Relaxed crystal structures

KIr(PO4)2 (C2/m), relaxed in r2SCAN:
{"group": "C2/m", "cell": {"a": 8.032, "b": 5.199, "c": 7.959, "beta": 94.87}, "sites": [["K", "2a", 0, 0, 0], ["Ir", "2c", 0, 0, 0.5], ["P", "4i", 0.3701, 0, 0.6952], ["O", "4i", 0.242, 0, 0.5366], ["O", "4i", 0.307, 0, 0.8641], ["O", "8j", 0.0142, 0.2603, 0.3252]]}

CrMo(PO4)2 (C2/m), relaxed in r2SCAN:
{"group": "C2/m", "cell": {"a": 7.939, "b": 5.24, "c": 6.326, "beta": 90.22}, "sites": [["Cr", "2a", 0, 0, 0], ["Mo", "2c", 0, 0, 0.5], ["P", "4i", 0.3505, 0, 0.2404], ["O", "4i", 0.2405, 0, 0.0463], ["O", "4i", 0.2584, 0, 0.4488], ["O", "8j", 0.4679, 0.2428, 0.2357]]}

RhRu(PO4)2 (C2/m), relaxed in r2SCAN:
{"group": "C2/m", "cell": {"a": 7.859, "b": 5.197, "c": 6.335, "beta": 89.38}, "sites": [["Rh", "2a", 0, 0, 0], ["Ru", "2c", 0, 0, 0.5], ["P", "4i", 0.3508, 0, 0.2445], ["O", "4i", 0.2541, 0, 0.0413], ["O", "4i", 0.2515, 0, 0.4509], ["O", "8j", 0.4704, 0.2456, 0.2471]]}

AgTi(PO4)2 (C2/m), relaxed in r2SCAN:
{"group": "C2/m", "cell": {"a": 8.145, "b": 5.273, "c": 6.877, "beta": 94.57}, "sites": [["Ag", "2a", 0, 0, 0], ["Ti", "2c", 0, 0, 0.5], ["P", "4i", 0.3397, 0, 0.2722], ["O", "4i", 0.2515, 0, 0.0699], ["O", "4i", 0.2211, 0, 0.4344], ["O", "8j", 0.4511, 0.2384, 0.2974]]}

AgIr(PO4)2 (C2/m), relaxed in r2SCAN:
{"group": "C2/m", "cell": {"a": 8.01, "b": 5.206, "c": 7.217, "beta": 87.16}, "sites": [["Ag", "2a", 0, 0, 0], ["Ir", "2c", 0, 0, 0.5], ["P", "4i", 0.345, 0, 0.7139], ["O", "4i", 0.2391, 0, 0.5405], ["O", "4i", 0.2566, 0, 0.9002], ["O", "8j", 0.0371, 0.2594, 0.3031]]}

AgIr(PO4)2 (P-1), relaxed in HSE06:
{"group": "P-1", "cell": {"a": 4.686, "b": 4.871, "c": 7.122, "alpha": 84.79, "beta": 88.84, "gamma": 65.88}, "sites": [["Ag", "1a", 0, 0, 0], ["Ir", "1b", 0, 0, 0.5], ["P", "2i", 0.3552, 0.3279, 0.7182], ["O", "2i", 0.2344, 0.2343, 0.5465], ["O", "2i", 0.2423, 0.2571, 0.9073], ["O", "2i", 0.2723, 0.6693, 0.6865], ["O", "2i", 0.2771, 0.8429, 0.2797]]}

KPt(PO4)2 (C2/m), relaxed in r2SCAN:
{"group": "C2/m", "cell": {"a": 7.986, "b": 5.197, "c": 7.968, "beta": 95.15}, "sites": [["K", "2a", 0, 0, 0], ["Pt", "2c", 0, 0, 0.5], ["P", "4i", 0.3717, 0, 0.6932], ["O", "4i", 0.2465, 0, 0.5321], ["O", "4i", 0.3071, 0, 0.8617], ["O", "8j", 0.0112, 0.2596, 0.3213]]}

KRh(PO4)2 (C2/m), relaxed in r2SCAN:
{"group": "C2/m", "cell": {"a": 7.981, "b": 5.19, "c": 7.934, "beta": 95}, "sites": [["K", "2a", 0, 0, 0], ["Rh", "2c", 0, 0, 0.5], ["P", "4i", 0.3719, 0, 0.6938], ["O", "4i", 0.2429, 0, 0.5347], ["O", "4i", 0.308, 0, 0.8637], ["O", "8j", 0.0122, 0.2598, 0.3244]]}

WMo(PO4)2 (Cm), relaxed in r2SCAN:
{"group": "Cm", "cell": {"a": 8.249, "b": 5.626, "c": 5.705, "beta": 90.25}, "sites": [["W", "2a", 0, 0, 0], ["Mo", "2a", 0.0014, 0, 0.4455], ["P", "2a", 0.3514, 0, 0.7238], ["P", "2a", 0.6511, 0, 0.2214], ["O", "2a", 0.2477, 0, 0.9433], ["O", "2a", 0.2525, 0, 0.4998], ["O", "2a", 0.7495, 0, 0.4437], ["O", "2a", 0.7505, 0, 0], ["O", "4b", 0.0284, 0.2879, 0.2186], ["O", "4b", 0.4633, 0.2304, 0.7278]]}

CsIr(PO4)2 (C2/m), relaxed in HSE06:
{"group": "C2/m", "cell": {"a": 8.16, "b": 5.182, "c": 8.903, "beta": 95.29}, "sites": [["Cs", "2a", 0, 0, 0], ["Ir", "2c", 0, 0, 0.5], ["P", "4i", 0.3696, 0, 0.6751], ["O", "4i", 0.2364, 0, 0.5387], ["O", "4i", 0.3151, 0, 0.8285], ["O", "8j", 0.0177, 0.2604, 0.3468]]}
